Relaxed crystal structures

GeSi2S6 (I-42d), relaxed in r2SCAN+rVV10:
{"group": "I-42d", "cell": {"a": 5.492, "c": 26.527}, "sites": [["Ge", "4a", 0, 0, 0], ["Si", "8c", 0, 0, 0.3344], ["S", "16e", 0.2588, 0.2308, 0.0435], ["S", "8d", 0.7254, 0.25, 0.125]]}
